Relaxed crystal structures

Nb4VZnSb2 (I4/mcm), relaxed in r2SCAN:
{"group": "I4/mcm", "cell": {"a": 10.54, "c": 5.084}, "sites": [["V", "4b", 0, 0.5, 0.25], ["Nb", "16k", 0.0767, 0.2161, 0], ["Zn", "4a", 0, 0, 0.25], ["Sb", "8h", 0.1606, 0.6606, 0]]}
